Relaxed surfaces of RhPbBi (Fmmm)

Miller indices refer to the conventional cell with roughly a = 9.5 Å, b = 9.5 Å, c = 5.8 Å. A slab's termination, or an adsorbate's site, needn't be the most stable one. Unless it was free, the lattice is the bulk crystal's, which may come from another functional.

A (100) slab with CO added as an adsorbate (8 Bi, 1 C, 1 O, 8 Pb and 8 Rh atoms), relaxed in RPBE with the first 14 atoms held:
26
Lattice="6.0705 0 0 0 9.8757 0 0 0 24.0605" pbc="T T F"
Bi 0 3.283 6.438
Bi 0 6.593 6.438
Pb 0 0 7.252
Pb 3.035 4.938 7.291
Pb 3.035 0 8.646
Rh 1.565 2.446 8.577
Rh 4.506 2.446 8.577
Rh 1.565 7.43 8.577
Rh 4.506 7.43 8.577
Pb 0 4.938 9.379
Bi 0 1.565 10.719
Bi 0 8.31 10.719
Bi 3.035 3.373 10.841
Bi 3.035 6.503 10.841
Pb 3.034 9.858 12.357
Pb 0.001 5.047 12.683
Rh 1.496 7.411 13.01
Rh 4.57 7.401 13.011
Rh 1.447 2.524 13.292
Rh 4.631 2.501 13.291
Pb 3.043 4.949 14.306
Pb 6.062 9.464 14.483
C 6.07 2.817 14.656
Bi 3.031 1.46 15.301
Bi 3.03 8.051 15.266
O 6.066 3.167 15.807

A (100) slab (8 Bi, 8 Pb and 8 Rh atoms), relaxed in RPBE with the first 14 atoms held:
24
Lattice="6.0705 0 0 0 9.8757 0 0 0 24.0605" pbc="T T F"
Bi 0 3.283 6.438
Bi 0 6.593 6.438
Pb 0 0 7.252
Pb 3.035 4.938 7.291
Pb 3.035 0 8.646
Rh 1.565 2.446 8.577
Rh 4.506 2.446 8.577
Rh 1.565 7.43 8.577
Rh 4.506 7.43 8.577
Pb 0 4.938 9.379
Bi 0 1.565 10.719
Bi 0 8.31 10.719
Bi 3.035 3.373 10.841
Bi 3.035 6.503 10.841
Pb 3.035 0.002 12.202
Rh 1.469 2.497 12.986
Rh 4.601 2.496 12.986
Pb 0 4.94 12.96
Rh 1.469 7.383 12.979
Rh 4.602 7.383 12.979
Pb 0 0.016 14.278
Pb 3.035 4.911 14.31
Bi 3.035 1.643 15.126
Bi 3.035 8.21 15.118
